Relaxed structures from a DFT study of these cases:
- N on O's site with added H near the interface of amorphous Al2O3 on bixbyite In2O3(001)
- N on O's site near the interface of amorphous Al2O3 on bixbyite In2O3(001)

They can include metastable forms and reference structures, such as a clean host or a free molecule. Learned potentials proposed many of the starting structures, and made any amorphous part.

A periodic cell (Al44In48NO137, charge +1, net moment 2 μB), relaxed in r2SCAN:
230
Lattice="10.1571 0 0 0 10.1571 0 0 0 26.5713" pbc="T T T"
O 6.485 4.017 0.14
O 1.974 4.53 0.26
O 3.884 9.478 0.342
In 2.685 7.768 0.918
In 0.088 4.978 1.037
In 0.216 9.83 1.039
In 7.886 2.695 1.1
In 7.598 7.758 1.111
In 5.298 0.582 1.228
In 2.709 2.795 1.221
In 5.337 5.429 1.235
O 9.321 1.24 2.084
O 1.196 6.433 2.132
O 6.315 9.105 2.116
O 4.2 4.045 2.262
O 4.004 6.795 2.32
O 1.72 9.16 2.394
O 3.67 1.341 2.538
O 8.761 4.137 2.47
O 6.792 6.341 2.503
O 9.072 8.656 2.454
O 6.514 1.744 2.62
O 1.393 3.626 2.694
In 7.832 0.119 3.3
In 2.651 5.253 3.296
In 0.48 7.762 3.626
In 5.52 7.777 3.628
In 9.974 2.672 3.654
In 4.93 2.664 3.75
In 2.667 0.131 3.954
In 7.813 5.238 4.021
O 4.005 8.71 4.749
O 1.336 1.675 4.804
O 6.45 3.7 4.81
O 9.116 6.809 4.798
O 6.793 9.2 4.844
O 8.735 1.273 4.857
O 1.736 6.343 4.877
O 3.669 4.133 4.957
O 6.336 6.468 5.199
O 1.246 9.1 5.196
O 4.099 1.317 5.258
O 9.202 4.026 5.27
In 0.132 0.48 6.202
In 2.647 2.647 6.169
In 7.757 2.687 6.208
In 5.238 4.972 6.16
In 0.156 5.584 6.208
In 2.666 7.773 6.199
In 7.762 7.788 6.194
In 5.227 9.951 6.196
O 6.332 1.358 7.184
O 1.295 4.036 7.196
O 4.093 6.41 7.201
O 9.18 9.109 7.177
O 8.707 6.332 7.542
O 3.634 9.187 7.537
O 1.687 1.265 7.568
O 9.095 1.736 7.629
O 6.661 4.131 7.556
O 1.312 6.823 7.639
O 6.407 8.746 7.615
N 3.876 3.605 7.809
In 7.755 0.153 8.404
In 2.621 5.32 8.502
In 0.482 2.699 8.768
In 5.627 2.655 8.823
In 4.863 7.809 8.764
In 9.929 7.782 8.775
In 2.654 0.155 9.093
In 7.742 5.256 9.1
O 9.087 3.667 9.849
O 6.403 6.832 9.843
O 4.003 1.766 9.885
O 1.318 8.757 9.887
O 8.715 9.214 9.938
O 6.797 1.265 9.957
O 1.668 4.142 9.995
O 3.623 6.437 9.98
O 1.255 1.367 10.347
O 6.367 4.064 10.311
O 9.174 6.438 10.328
O 4.076 9.193 10.315
In 7.791 2.718 11.304
In 0.114 4.893 11.322
In 5.24 5.618 11.298
In 7.718 7.8 11.301
In 2.675 7.851 11.33
In 0.113 10.004 11.318
In 5.178 0.538 11.36
In 2.66 2.696 11.356
O 4.122 4.045 12.155
O 6.276 9.139 12.241
O 1.222 6.446 12.34
O 9.174 1.379 12.378
O 6.409 1.826 12.634
O 8.742 4.128 12.646
O 6.796 6.368 12.611
O 9.091 8.775 12.648
O 4.023 6.886 12.691
O 1.674 9.213 12.668
O 3.618 1.312 12.822
O 1.34 3.659 12.754
In 7.665 0.137 13.45
In 2.717 5.283 13.387
In 0.395 7.746 13.82
In 4.917 2.747 13.873
In 9.986 2.735 13.941
In 5.507 7.747 13.954
In 7.863 5.319 14.168
In 2.559 0.075 14.3
O 3.798 4.246 14.804
O 8.909 6.994 14.878
O 6.975 8.963 14.896
O 4.156 9.049 15
O 1.062 1.422 15.085
O 6.712 3.577 15.089
O 8.68 1.136 15.201
O 5.806 1.238 15.193
O 2.135 6.302 15.241
O 9.338 4.179 15.342
O 6.091 6.143 15.259
O 1.106 8.917 15.448
Al 7.25 2.007 15.792
Al 8.003 8.085 15.965
Al 4.783 0.14 16.093
Al 10.139 0.183 16.105
O 3.348 1.175 16.252
Al 6.038 4.744 16.276
Al 3.059 4.934 16.285
O 1.6 3.88 16.417
Al 1.921 2.102 16.735
Al 0.055 4.782 16.734
Al 1.685 7.313 16.674
O 9.139 9.073 16.934
O 4.63 4.091 17.114
O 0.122 6.516 17.202
O 7.476 4.874 17.396
O 7.067 7.6 17.363
O 0.636 1.087 17.537
O 7.304 2.065 17.555
O 2.872 6.134 17.634
O 5.586 9.898 17.582
O 1.471 8.516 18.024
O 9.774 3.942 18.328
Al 8.011 3.467 18.425
Al 7.595 6.318 18.41
Al 9.874 8.136 18.368
O 2.457 2.784 18.47
Al 4.178 3.206 18.562
Al 5.864 8.301 18.579
Al 6.519 0.815 18.716
O 4.151 8.012 18.981
Al 0.763 0.707 19.277
O 5.019 1.817 19.377
Al 1.104 3.587 19.369
Al 3.412 6.249 19.387
O 6.204 6.592 19.398
Al 2.602 8.721 19.358
O 8.906 6.952 19.453
O 6.826 9.409 19.601
O 9.751 9.534 19.616
O 6.936 3.916 19.723
O 4.293 4.574 19.654
O 2.465 0.274 19.767
O 7.728 1.453 20.03
O 0.31 2.191 20.177
O 1.893 4.846 20.308
O 2.116 7.31 20.284
Al 5.949 5.315 20.601
Al 8.244 9.838 20.659
Al 3.943 1.019 20.77
Al 6.498 2.569 20.913
O 4.303 6.275 21.212
Al 8.576 6.785 21.257
Al 3.685 4.248 21.419
O 3.111 2.479 21.515
Al 9.277 2.273 21.569
Al 1.669 6.169 21.634
O 5.549 1.224 21.73
O 7.315 5.682 21.74
O 5.452 3.947 21.788
O 7.908 8.374 21.797
O 3.75 9.499 21.771
O 9.175 0.542 22.019
O 10.061 6.12 22.004
O 7.769 2.953 22.102
Al 4.002 7.727 22.194
O 0.165 3.39 22.517
O 2.528 4.678 22.741
Al 1.847 2.858 22.823
O 1.502 0.976 22.944
O 2.408 7.357 22.853
Al 6.943 4.239 23.078
Al 2.946 0.002 23.198
Al 6.953 8.298 23.334
Al 0.016 0.079 23.393
Al 9.963 4.958 23.4
Al 5.743 1.191 23.473
O 5.23 7.743 23.492
O 0.122 8.574 23.946
O 6.911 10.024 23.976
O 4.121 0.925 24.123
O 6.178 2.732 24.165
O 8.439 4.671 24.168
O 6.128 5.389 24.17
O 7.959 7.379 24.43
Al 1.766 7.71 24.525
O 1.685 3.14 24.61
O 0.858 5.878 24.567
O 2.504 9.357 24.654
O 9.506 1.054 24.781
Al 4.844 6.374 24.882
Al 2.346 4.866 25.126
Al 7.501 5.801 25.246
O 4.13 4.601 25.342
Al 7.937 0.354 25.364
O 3.147 6.823 25.437
Al 9.463 7.771 25.379
Al 0.483 2.248 25.566
Al 5.285 3.276 25.572
Al 3.24 0.477 25.742
O 6.035 6.743 26.286
O 0.885 8.076 26.322
O 8.622 9.147 26.297
O 4.233 2.016 26.433
O 1.604 1.171 26.532
O 6.961 1.17 26.517
O 8.801 6.34 26.533
O 9.607 3.226 26.554

A periodic cell (Al44In48NO137, charge +3, net moment 2 μB), relaxed in r2SCAN:
230
Lattice="10.1571 0 0 0 10.1571 0 0 0 26.5713" pbc="T T T"
O 6.694 4.096 0.065
O 2.14 4.531 0.168
O 3.909 9.345 0.311
In 0.189 4.952 0.948
In 2.651 7.696 0.923
In 0.226 9.771 1.034
In 7.965 2.694 1.135
In 7.623 7.702 1.134
In 2.758 2.747 1.172
In 5.298 5.374 1.15
In 5.28 0.498 1.259
O 9.335 1.205 2.06
O 1.222 6.38 2.106
O 6.34 9.068 2.109
O 4.253 3.974 2.249
O 4.003 6.731 2.294
O 1.73 9.102 2.389
O 3.682 1.278 2.543
O 8.846 4.133 2.452
O 6.769 6.275 2.465
O 9.09 8.616 2.451
O 6.536 1.707 2.586
O 1.439 3.588 2.61
In 7.852 0.09 3.289
In 2.689 5.186 3.289
In 10.031 2.657 3.63
In 0.5 7.708 3.616
In 5.519 7.728 3.594
In 4.947 2.607 3.754
In 2.666 0.088 3.96
In 7.847 5.215 3.974
O 4.016 8.653 4.739
O 8.762 1.253 4.825
O 1.358 1.653 4.792
O 6.479 3.676 4.768
O 9.135 6.777 4.786
O 6.803 9.18 4.824
O 1.754 6.281 4.854
O 3.692 4.068 4.996
O 9.238 4.002 5.236
O 6.361 6.462 5.162
O 1.254 9.053 5.189
O 4.103 1.275 5.27
In 5.28 4.967 6.093
In 0.115 0.442 6.163
In 2.655 2.605 6.212
In 7.799 2.674 6.152
In 0.17 5.548 6.209
In 2.678 7.7 6.177
In 7.779 7.771 6.163
In 5.239 9.914 6.168
O 6.356 1.351 7.145
O 1.303 4.019 7.22
O 4.094 6.282 7.228
O 9.168 9.097 7.169
O 1.593 1.208 7.536
O 6.71 4.171 7.494
O 8.721 6.333 7.531
O 3.628 9.12 7.512
O 9.052 1.729 7.643
O 1.327 6.803 7.637
O 6.4 8.725 7.593
N 3.687 3.211 8.202
In 7.737 0.126 8.396
In 2.622 5.278 8.529
In 5.844 2.708 8.736
In 4.862 7.796 8.74
In 0.448 2.701 8.756
In 9.927 7.775 8.753
In 2.559 0.086 8.99
In 7.752 5.289 9.09
O 3.7 2.248 9.221
O 6.398 6.852 9.847
O 9.056 3.659 9.855
O 1.297 8.746 9.886
O 8.71 9.234 9.94
O 6.656 1.228 9.97
O 1.607 4.172 10.03
O 3.615 6.498 9.975
O 1.326 1.37 10.329
O 6.37 4.077 10.292
O 9.167 6.451 10.321
O 4.045 9.377 10.272
In 7.787 2.736 11.325
In 5.24 5.646 11.297
In 7.738 7.795 11.315
In 2.675 7.896 11.334
In 0.12 10.02 11.316
In 2.588 2.756 11.384
In 0.085 4.928 11.35
In 5.215 0.486 11.465
O 4.105 4.062 12.119
O 1.22 6.485 12.335
O 6.3 9.106 12.272
O 9.187 1.398 12.359
O 6.425 1.83 12.642
O 6.797 6.361 12.615
O 3.627 1.358 12.73
O 8.732 4.142 12.669
O 4.026 6.923 12.678
O 9.11 8.784 12.651
O 1.684 9.254 12.66
O 1.326 3.705 12.797
In 2.707 5.334 13.396
In 7.711 0.136 13.466
In 0.408 7.759 13.846
In 4.925 2.805 13.851
In 9.969 2.772 13.975
In 5.501 7.76 13.977
In 7.867 5.346 14.2
In 2.527 0.122 14.305
O 3.829 4.317 14.795
O 8.911 7.021 14.898
O 6.965 8.994 14.901
O 4.148 9.119 14.965
O 1.053 1.47 15.1
O 6.706 3.614 15.068
O 8.67 1.169 15.192
O 5.785 1.3 15.161
O 2.107 6.351 15.234
O 6.085 6.174 15.278
O 9.339 4.209 15.386
O 1.095 8.972 15.438
Al 7.238 2.044 15.784
Al 7.992 8.114 15.965
Al 4.762 0.213 16.064
Al 10.132 0.215 16.122
O 3.324 1.228 16.263
Al 6.014 4.754 16.273
Al 3.082 4.984 16.291
O 1.621 3.939 16.443
Al 1.71 7.354 16.689
Al 1.899 2.154 16.773
Al 0.062 4.811 16.783
O 9.119 9.1 16.932
O 4.614 4.106 17.135
O 0.162 6.543 17.251
O 7.465 4.89 17.382
O 7.038 7.638 17.355
O 7.304 2.118 17.541
O 5.621 9.987 17.518
O 0.601 1.136 17.553
O 3.014 6.253 17.59
O 1.431 8.585 17.99
Al 8.01 3.502 18.441
O 9.781 3.985 18.391
Al 7.462 6.32 18.398
Al 9.835 8.14 18.351
O 2.409 2.832 18.522
Al 5.858 8.43 18.487
Al 4.134 3.242 18.593
Al 6.514 0.878 18.697
O 4.169 8.217 18.951
Al 0.718 0.73 19.292
Al 3.761 6.42 19.3
O 5.951 6.524 19.251
Al 2.564 8.771 19.304
O 4.993 1.845 19.371
O 8.768 6.962 19.44
Al 1.082 3.596 19.486
O 6.817 9.443 19.569
O 9.727 9.529 19.627
O 6.897 3.964 19.712
O 4.186 4.598 19.703
O 2.417 0.299 19.771
O 7.698 1.487 20.001
O 2.165 7.26 20.116
O 0.266 2.191 20.23
Al 5.876 5.304 20.608
Al 8.214 9.883 20.645
O 1.803 4.719 20.655
Al 3.917 1.019 20.756
Al 6.485 2.583 20.896
O 4.356 6.348 21.199
Al 8.472 6.815 21.242
Al 1.51 6.315 21.444
O 3.077 2.43 21.533
Al 3.602 4.228 21.491
O 5.545 1.209 21.705
Al 9.297 2.303 21.655
O 5.416 3.934 21.78
O 7.188 5.756 21.759
O 7.873 8.416 21.785
O 3.71 9.487 21.754
O 9.122 0.563 22.041
O 9.959 6.148 21.966
O 7.771 3.022 22.065
Al 3.963 7.737 22.178
O 0.199 3.382 22.637
O 2.33 7.292 22.742
Al 1.896 2.791 22.925
O 1.462 0.918 22.968
Al 6.838 4.222 23.07
O 2.821 4.455 23.09
Al 2.914 10.127 23.186
Al 6.969 8.328 23.328
Al 10.125 0.04 23.392
Al 5.708 1.159 23.441
Al 9.883 4.967 23.388
O 5.222 7.823 23.477
O 0.067 8.525 23.933
O 6.897 10.027 23.99
O 4.103 0.866 24.126
O 6.179 2.699 24.12
O 8.319 4.697 24.128
O 5.913 5.333 24.252
O 7.867 7.323 24.445
O 0.857 5.799 24.511
Al 1.718 7.595 24.468
O 2.527 9.226 24.606
O 1.759 2.975 24.706
O 9.49 1.013 24.8
Al 2.474 4.76 24.943
Al 4.911 6.671 24.862
Al 7.43 5.694 25.348
O 3.183 6.673 25.278
Al 7.904 0.376 25.376
Al 9.396 7.747 25.369
Al 0.511 2.145 25.587
O 4.301 4.395 25.61
Al 3.24 0.355 25.73
Al 5.524 3.015 25.708
O 6.028 6.792 26.301
O 0.875 7.991 26.283
O 8.576 9.149 26.306
O 6.885 1.329 26.423
O 1.621 1.045 26.549
O 4.277 1.88 26.469
O 9.682 3.197 26.546
O 8.802 6.307 26.521

A periodic cell (Al44In48NO137, charge -1), relaxed in r2SCAN:
230
Lattice="10.1571 0 0 0 10.1571 0 0 0 26.5713" pbc="T T T"
O 6.512 4.056 0.091
O 1.956 4.517 0.242
O 3.888 9.475 0.331
In 2.678 7.779 0.955
In 7.88 2.703 1.118
In 0.092 4.957 1.09
In 0.218 9.841 1.07
In 2.713 2.799 1.224
In 7.614 7.764 1.151
In 5.291 0.578 1.251
In 5.362 5.448 1.255
O 9.321 1.252 2.083
O 1.206 6.451 2.128
O 6.314 9.102 2.129
O 4.215 4.034 2.178
O 4.015 6.801 2.322
O 1.728 9.181 2.404
O 3.658 1.348 2.521
O 8.737 4.145 2.468
O 6.803 6.348 2.52
O 9.086 8.669 2.463
O 6.507 1.749 2.61
O 1.36 3.648 2.647
In 7.83 0.133 3.33
In 2.659 5.256 3.312
In 9.996 2.684 3.694
In 0.489 7.769 3.662
In 5.525 7.758 3.685
In 4.915 2.7 3.759
In 2.675 0.174 3.998
In 7.79 5.224 4.071
O 4.005 8.73 4.745
O 1.376 1.73 4.847
O 6.456 3.676 4.815
O 3.651 4.153 4.832
O 9.105 6.82 4.799
O 6.801 9.187 4.846
O 8.764 1.274 4.859
O 1.726 6.374 4.876
O 4.119 1.325 5.235
O 9.22 4.042 5.233
O 6.322 6.427 5.239
O 1.258 9.127 5.202
In 0.17 0.51 6.235
In 7.794 2.706 6.232
In 0.163 5.593 6.233
In 2.679 7.795 6.227
In 7.755 7.78 6.219
In 5.237 9.98 6.207
In 2.733 2.719 6.272
In 5.212 4.887 6.275
O 6.37 1.354 7.16
O 1.2 4.044 7.212
O 4.129 6.532 7.173
O 9.194 9.125 7.173
O 3.648 9.256 7.543
O 1.696 1.266 7.6
O 9.121 1.728 7.646
O 6.905 4.134 7.554
O 8.747 6.387 7.561
O 6.42 8.759 7.625
N 4.044 3.688 7.656
O 1.361 6.818 7.66
In 7.756 0.181 8.397
In 2.732 5.206 8.424
In 4.862 7.809 8.745
In 0.498 2.716 8.765
In 5.543 2.729 8.755
In 9.965 7.793 8.755
In 2.683 0.185 9.116
In 7.786 5.251 9.095
O 6.42 6.838 9.835
O 6.775 1.3 9.934
O 9.12 3.664 9.89
O 1.327 8.772 9.899
O 8.72 9.227 9.938
O 4.001 1.716 9.987
O 1.704 4.142 10.013
O 3.633 6.395 9.974
O 6.381 4.08 10.32
O 9.199 6.449 10.34
O 4.092 9.147 10.325
O 1.236 1.376 10.374
In 5.194 0.537 11.325
In 7.775 2.719 11.273
In 0.14 4.884 11.304
In 5.246 5.615 11.264
In 2.68 7.822 11.293
In 7.724 7.801 11.268
In 0.114 10.005 11.303
In 2.671 2.692 11.351
O 4.142 4.043 12.181
O 6.281 9.141 12.24
O 9.173 1.376 12.389
O 1.231 6.434 12.351
O 6.424 1.818 12.648
O 6.798 6.381 12.611
O 9.089 8.774 12.648
O 8.753 4.124 12.651
O 4.024 6.885 12.694
O 1.677 9.192 12.671
O 1.363 3.655 12.782
O 3.617 1.313 12.877
In 7.673 0.137 13.431
In 2.738 5.279 13.379
In 0.395 7.748 13.795
In 4.92 2.748 13.854
In 9.986 2.736 13.92
In 5.515 7.757 13.924
In 7.87 5.323 14.146
In 2.563 0.066 14.284
O 3.837 4.275 14.825
O 8.919 6.992 14.884
O 6.975 8.975 14.896
O 4.153 9.039 15.018
O 1.062 1.415 15.093
O 6.716 3.579 15.088
O 8.678 1.129 15.214
O 5.792 1.251 15.219
O 2.126 6.292 15.25
O 9.336 4.17 15.349
O 6.112 6.165 15.265
O 1.103 8.903 15.456
Al 7.248 2.007 15.787
Al 7.995 8.081 15.953
Al 4.774 0.139 16.098
Al 10.132 0.182 16.097
Al 6.02 4.748 16.25
O 3.342 1.164 16.294
Al 3.054 4.944 16.284
O 1.604 3.877 16.426
Al 1.912 2.093 16.728
Al 0.058 4.787 16.722
Al 1.673 7.329 16.656
O 9.134 9.068 16.934
O 4.633 4.098 17.129
O 0.12 6.517 17.21
O 7.458 4.881 17.392
O 7.065 7.611 17.367
O 0.623 1.086 17.539
O 7.305 2.062 17.557
O 2.861 6.139 17.637
O 5.578 9.895 17.592
O 1.467 8.517 18.028
O 9.763 3.946 18.32
Al 7.999 3.479 18.405
Al 7.589 6.322 18.402
Al 9.869 8.133 18.362
O 2.448 2.777 18.476
Al 4.169 3.198 18.558
Al 5.855 8.298 18.581
Al 6.519 0.811 18.716
O 4.145 8.005 18.99
Al 0.758 0.705 19.273
O 5.016 1.814 19.381
Al 1.092 3.591 19.354
Al 3.367 6.227 19.393
O 6.204 6.59 19.398
Al 2.599 8.72 19.359
O 8.9 6.952 19.453
O 6.82 9.404 19.607
O 9.744 9.532 19.617
O 6.932 3.906 19.718
O 4.284 4.565 19.658
O 2.459 0.273 19.768
O 7.722 1.442 20.04
O 0.302 2.192 20.168
O 1.876 4.877 20.26
O 2.106 7.323 20.297
Al 5.945 5.311 20.593
Al 8.239 9.831 20.664
Al 3.939 1.016 20.772
Al 6.494 2.564 20.912
O 4.293 6.267 21.214
Al 8.569 6.783 21.256
Al 3.694 4.245 21.42
O 3.107 2.48 21.509
Al 9.267 2.268 21.56
Al 1.663 6.168 21.64
O 5.545 1.222 21.732
O 7.312 5.675 21.729
O 5.452 3.944 21.784
O 7.903 8.37 21.802
O 3.744 9.498 21.766
O 9.174 0.538 22.018
O 10.053 6.117 22
O 7.763 2.95 22.1
Al 3.995 7.723 22.195
O 0.153 3.393 22.496
O 2.503 4.681 22.694
Al 1.833 2.859 22.81
O 1.497 0.974 22.93
O 2.402 7.36 22.857
Al 6.942 4.238 23.084
Al 2.939 -0.001 23.196
Al 6.953 8.293 23.35
Al 0.011 0.081 23.401
Al 9.956 4.955 23.403
Al 5.742 1.188 23.478
O 5.226 7.749 23.485
O 0.111 8.575 23.948
O 6.914 10.025 23.979
O 4.118 0.922 24.111
O 6.171 2.736 24.155
O 8.433 4.668 24.167
O 6.129 5.402 24.156
O 7.957 7.368 24.436
O 0.859 5.877 24.549
Al 1.76 7.711 24.542
O 1.666 3.15 24.587
O 2.5 9.359 24.651
O 9.502 1.064 24.775
Al 4.837 6.361 24.887
Al 2.337 4.876 25.135
O 4.118 4.587 25.288
Al 7.487 5.783 25.277
Al 7.937 0.362 25.378
O 3.141 6.813 25.433
Al 9.453 7.772 25.396
Al 0.48 2.26 25.573
Al 5.284 3.28 25.573
Al 3.242 0.482 25.745
O 6.024 6.744 26.279
O 0.888 8.076 26.313
O 8.619 9.154 26.303
O 4.236 2.014 26.415
O 1.606 1.176 26.514
O 6.948 1.19 26.506
O 9.594 3.233 26.544
O 8.797 6.345 26.544

A periodic cell (Al44In48NO137, net moment 1 μB), relaxed in r2SCAN:
230
Lattice="10.1571 0 0 0 10.1571 0 0 0 26.5713" pbc="T T T"
O 6.563 4.009 0.126
O 1.965 4.523 0.193
O 3.878 9.415 0.324
In 2.656 7.721 0.917
In 0.102 4.942 1.02
In 7.89 2.666 1.135
In 7.599 7.715 1.129
In 0.213 9.794 1.067
In 5.274 0.536 1.247
In 2.717 2.799 1.183
In 5.307 5.39 1.179
O 9.319 1.213 2.094
O 1.192 6.411 2.122
O 6.313 9.072 2.117
O 4.204 4.006 2.229
O 3.997 6.762 2.292
O 1.723 9.129 2.403
O 3.651 1.32 2.521
O 8.772 4.125 2.463
O 6.766 6.297 2.486
O 9.071 8.626 2.456
O 6.502 1.709 2.621
O 1.389 3.613 2.649
In 7.83 0.098 3.317
In 2.658 5.226 3.299
In 0.486 7.737 3.64
In 5.51 7.735 3.631
In 9.992 2.665 3.667
In 4.914 2.652 3.752
In 2.662 0.135 3.972
In 7.801 5.214 4.017
O 4.003 8.693 4.739
O 1.356 1.696 4.828
O 6.447 3.668 4.799
O 9.108 6.796 4.793
O 6.788 9.174 4.838
O 8.751 1.255 4.856
O 3.677 4.141 4.917
O 1.731 6.332 4.871
O 9.198 4.019 5.236
O 6.335 6.438 5.197
O 1.25 9.097 5.198
O 4.095 1.305 5.25
In 0.152 0.484 6.216
In 2.677 2.687 6.228
In 7.774 2.683 6.209
In 5.251 4.923 6.188
In 0.146 5.569 6.216
In 2.673 7.758 6.202
In 7.759 7.775 6.194
In 5.229 9.95 6.192
O 6.352 1.343 7.163
O 1.206 4.03 7.207
O 4.119 6.413 7.181
O 9.184 9.108 7.17
O 6.775 4.143 7.527
O 8.726 6.357 7.549
O 3.638 9.186 7.535
O 1.694 1.254 7.586
O 9.102 1.722 7.635
O 1.342 6.809 7.643
O 6.408 8.734 7.612
N 3.943 3.589 7.785
In 7.749 0.156 8.393
In 2.66 5.239 8.453
In 4.859 7.788 8.747
In 0.479 2.697 8.764
In 5.592 2.688 8.787
In 9.949 7.781 8.757
In 2.671 0.16 9.103
In 7.76 5.252 9.087
O 6.411 6.83 9.839
O 6.789 1.279 9.939
O 9.1 3.669 9.868
O 1.321 8.758 9.889
O 8.716 9.214 9.934
O 3.992 1.722 9.95
O 1.682 4.131 10.009
O 3.623 6.399 9.968
O 6.38 4.073 10.313
O 9.188 6.44 10.331
O 4.088 9.153 10.314
O 1.236 1.367 10.358
In 5.183 0.535 11.33
In 7.788 2.72 11.284
In 0.129 4.89 11.313
In 5.246 5.616 11.279
In 2.677 7.83 11.303
In 7.723 7.798 11.282
In 0.111 10 11.303
In 2.661 2.688 11.351
O 4.129 4.049 12.172
O 6.278 9.143 12.234
O 1.23 6.441 12.347
O 9.18 1.383 12.384
O 6.417 1.826 12.624
O 6.801 6.375 12.616
O 9.091 8.773 12.648
O 8.757 4.13 12.661
O 4.025 6.89 12.692
O 1.679 9.206 12.663
O 1.364 3.662 12.781
O 3.615 1.327 12.86
In 7.672 0.149 13.424
In 2.731 5.287 13.394
In 4.928 2.775 13.838
In 0.405 7.755 13.808
In 9.988 2.75 13.939
In 5.506 7.766 13.935
In 7.884 5.334 14.169
In 2.546 0.095 14.283
O 3.887 4.327 14.832
O 8.933 7 14.901
O 6.974 8.986 14.876
O 4.15 9.085 15.01
O 1.069 1.45 15.112
O 6.73 3.6 15.07
O 8.682 1.146 15.201
O 5.799 1.29 15.182
O 2.122 6.317 15.247
O 6.12 6.183 15.274
O 9.365 4.188 15.378
O 1.106 8.941 15.441
Al 7.258 2.031 15.781
Al 7.993 8.101 15.938
Al 4.767 0.205 16.07
Al 10.136 0.206 16.107
Al 6.007 4.747 16.239
O 3.342 1.217 16.317
Al 3.096 4.986 16.297
O 1.645 3.925 16.454
Al 1.72 7.363 16.663
Al 1.907 2.135 16.77
Al 0.087 4.806 16.763
O 9.126 9.083 16.92
O 4.639 4.102 17.159
O 0.183 6.536 17.249
O 7.045 7.643 17.346
O 7.465 4.891 17.372
O 7.33 2.104 17.546
O 5.642 9.987 17.52
O 0.604 1.119 17.554
O 3.035 6.255 17.596
O 1.442 8.58 17.991
Al 9.845 8.132 18.336
Al 8.018 3.511 18.417
O 9.79 3.986 18.379
Al 7.466 6.322 18.383
O 2.416 2.82 18.531
Al 5.869 8.432 18.474
Al 4.143 3.228 18.599
Al 6.53 0.872 18.703
O 4.185 8.222 18.946
O 5.95 6.506 19.231
Al 0.726 0.716 19.289
Al 3.788 6.418 19.301
Al 2.578 8.763 19.304
O 5 1.826 19.379
O 8.776 6.969 19.421
Al 1.09 3.594 19.48
O 6.827 9.428 19.567
O 9.731 9.518 19.625
O 6.905 3.928 19.7
O 4.202 4.586 19.71
O 2.423 0.286 19.782
O 7.7 1.46 20.023
O 2.187 7.256 20.114
O 0.267 2.183 20.212
O 1.816 4.724 20.631
Al 5.901 5.29 20.6
Al 8.216 9.869 20.658
Al 3.937 1.01 20.773
Al 6.499 2.572 20.912
O 4.379 6.354 21.193
Al 8.504 6.828 21.232
O 3.096 2.431 21.529
Al 3.626 4.221 21.494
Al 1.558 6.314 21.454
Al 9.318 2.29 21.649
O 5.557 1.214 21.73
O 7.259 5.721 21.682
O 5.442 3.932 21.779
O 7.854 8.407 21.79
O 3.736 9.487 21.765
O 10 6.172 21.947
O 9.148 0.549 22.035
O 7.788 2.991 22.08
Al 4.005 7.728 22.218
O 0.222 3.397 22.584
O 2.36 7.308 22.748
O 1.474 0.936 22.94
Al 1.905 2.806 22.925
Al 6.909 4.229 23.078
O 2.808 4.472 23.07
Al 2.926 10.143 23.186
Al 10.149 0.048 23.401
Al 9.947 4.984 23.367
Al 6.928 8.306 23.35
Al 5.717 1.18 23.478
O 5.211 7.76 23.521
O 0.108 8.538 23.925
O 6.89 10.023 23.99
O 4.093 0.908 24.114
O 8.417 4.689 24.122
O 6.104 5.393 24.143
O 6.162 2.727 24.155
O 7.948 7.373 24.415
O 0.881 5.839 24.492
Al 1.748 7.637 24.482
O 2.511 9.287 24.614
O 1.711 3.001 24.695
O 9.484 1.016 24.786
Al 4.853 6.366 24.903
Al 2.426 4.782 25.029
Al 7.488 5.788 25.244
O 3.145 6.767 25.342
Al 7.916 0.335 25.387
Al 9.448 7.76 25.382
Al 0.467 2.178 25.608
Al 5.335 3.22 25.629
O 4.219 4.596 25.555
Al 3.221 0.419 25.74
O 6.056 6.741 26.274
O 0.885 8.032 26.292
O 8.611 9.127 26.306
O 4.237 1.957 26.429
O 6.929 1.171 26.512
O 8.805 6.321 26.509
O 1.587 1.083 26.552
O 9.593 3.182 26.555
